Relaxed crystal structures

Ba2InF7 (P4/mbm), relaxed in r2SCAN:
{"group": "P4/mbm", "cell": {"a": 8.001, "c": 5.933}, "sites": [["Ba", "4g", 0.1881, 0.6881, 0], ["In", "2c", 0, 0.5, 0.5], ["F", "2a", 0, 0, 0], ["F", "4h", 0.1783, 0.6783, 0.5], ["F", "8k", 0.3851, 0.8851, 0.2215]]}

Ba2InF7 (P21/c), relaxed in r2SCAN:
{"group": "P2_1/c", "cell": {"a": 5.736, "b": 12.904, "c": 8.69, "beta": 90.37}, "sites": [["Ba", "4e", 0.259, 0.4386, 0.178], ["Ba", "4e", 0.261, 0.7813, 0.0522], ["In", "4e", 0.2223, 0.1245, 0.2162], ["F", "4e", 0.8931, 0.0737, 0.1279], ["F", "4e", 0.287, 0.9624, 0.2204], ["F", "4e", 0.3027, 0.1329, -0.02], ["F", "4e", 0.0164, 0.2643, 0.2029], ["F", "4e", 0.4759, 0.2511, 0.1975], ["F", "4e", 1.0139, 0.1067, 0.4202], ["F", "4e", 0.4771, 0.1055, 0.402]]}

Ba2InF7 (C2/c), relaxed in r2SCAN:
{"group": "I2/a", "cell": {"a": 14.644, "b": 10.902, "c": 8.35, "beta": 98.17}, "sites": [["Ba", "8f", 0.3392, 0.5826, 0.2604], ["Ba", "8f", 0.1254, 0.2803, 0.0797], ["In", "8f", 0.9202, 0.0727, 0.2528], ["F", "8f", 0.0268, 0.0845, 0.1168], ["F", "8f", 0.847, 0.9305, 0.1202], ["F", "8f", 0.0043, 0.9347, 0.3651], ["F", "8f", 0.83, 0.0448, 0.422], ["F", "8f", 0.9724, 0.2352, 0.3582], ["F", "8f", 0.8186, 0.1874, 0.1323], ["F", "8f", 0.6957, 0.8489, 0.3257]]}

Ba2InF7 (Pnma), relaxed in r2SCAN:
{"group": "Pnma", "cell": {"a": 9.37, "b": 5.745, "c": 11.927}, "sites": [["Ba", "4c", 0.1472, 0.25, 0.4354], ["Ba", "4c", 0.0304, 0.25, 0.8281], ["In", "4c", 0.2332, 0.25, 0.1394], ["F", "8d", 0.2223, -0.0124, 0.2665], ["F", "8d", 0.4119, 0.0194, 0.1081], ["F", "8d", 0.1513, 0.0169, 0.0168], ["F", "4c", 0.0111, 0.25, 0.1851]]}

Ba2InF7 (P212121), relaxed in r2SCAN:
{"group": "P2_12_12_1", "cell": {"a": 5.683, "b": 12.939, "c": 8.732}, "sites": [["Ba", "4a", 0.2544, 0.1882, 0.1771], ["Ba", "4a", 0.2515, 0.5321, 0.0531], ["In", "4a", 0.2271, 0.8756, 0.2153], ["F", "4a", 0.8957, 0.8228, 0.1282], ["F", "4a", 0.2934, 0.714, 0.2172], ["F", "4a", 0.294, 0.8899, 0.9782], ["F", "4a", 0.0154, 0.0142, 0.1969], ["F", "4a", 0.4807, 0.0015, 0.1998], ["F", "4a", 0.0129, 0.8563, 0.4177], ["F", "4a", 0.4784, 0.856, 0.4023]]}

Ba2InF7 (Pna21), relaxed in r2SCAN:
{"group": "Pna2_1", "cell": {"a": 8.716, "b": 12.974, "c": 5.678}, "sites": [["Ba", "4a", 0.1773, 0.4379, 0.255], ["Ba", "4a", 0.0529, 0.7817, 0.246], ["In", "4a", 0.2153, 0.1251, 0.2286], ["F", "4a", 0.1275, 0.0738, 0.8956], ["F", "4a", 0.2196, 0.9635, 0.2885], ["F", "4a", 0.9782, 0.138, 0.2982], ["F", "4a", 0.2014, 0.2628, 0.0191], ["F", "4a", 0.197, 0.2525, 0.482], ["F", "4a", 0.4191, 0.1067, 0.0164], ["F", "4a", 0.4003, 0.1054, 0.4832]]}

BaSrInF7 (Pnma), relaxed in r2SCAN:
{"group": "Pnma", "cell": {"a": 9.224, "b": 5.626, "c": 11.493}, "sites": [["Ba", "4c", 0.0274, 0.25, 0.1715], ["Sr", "4c", 0.1432, 0.25, 0.5619], ["In", "4c", 0.2411, 0.25, 0.8594], ["F", "4c", 0.0139, 0.25, 0.8168], ["F", "8d", 0.0782, 0.514, 0.3942], ["F", "8d", 0.1609, 0.0072, 0.9852], ["F", "8d", 0.2249, 0.5061, 0.7243]]}

Sr2InF7 (Pnma), relaxed in r2SCAN:
{"group": "Pnma", "cell": {"a": 8.938, "b": 5.522, "c": 11.374}, "sites": [["Sr", "4c", 0.1462, 0.25, 0.4385], ["Sr", "4c", 0.0361, 0.25, 0.8311], ["In", "4c", 0.2379, 0.25, 0.1426], ["F", "8d", 0.2229, -0.0163, 0.2765], ["F", "8d", 0.4218, 0.0083, 0.1078], ["F", "8d", 0.1519, 0.0079, 0.0145], ["F", "4c", 0.0038, 0.25, 0.1861]]}
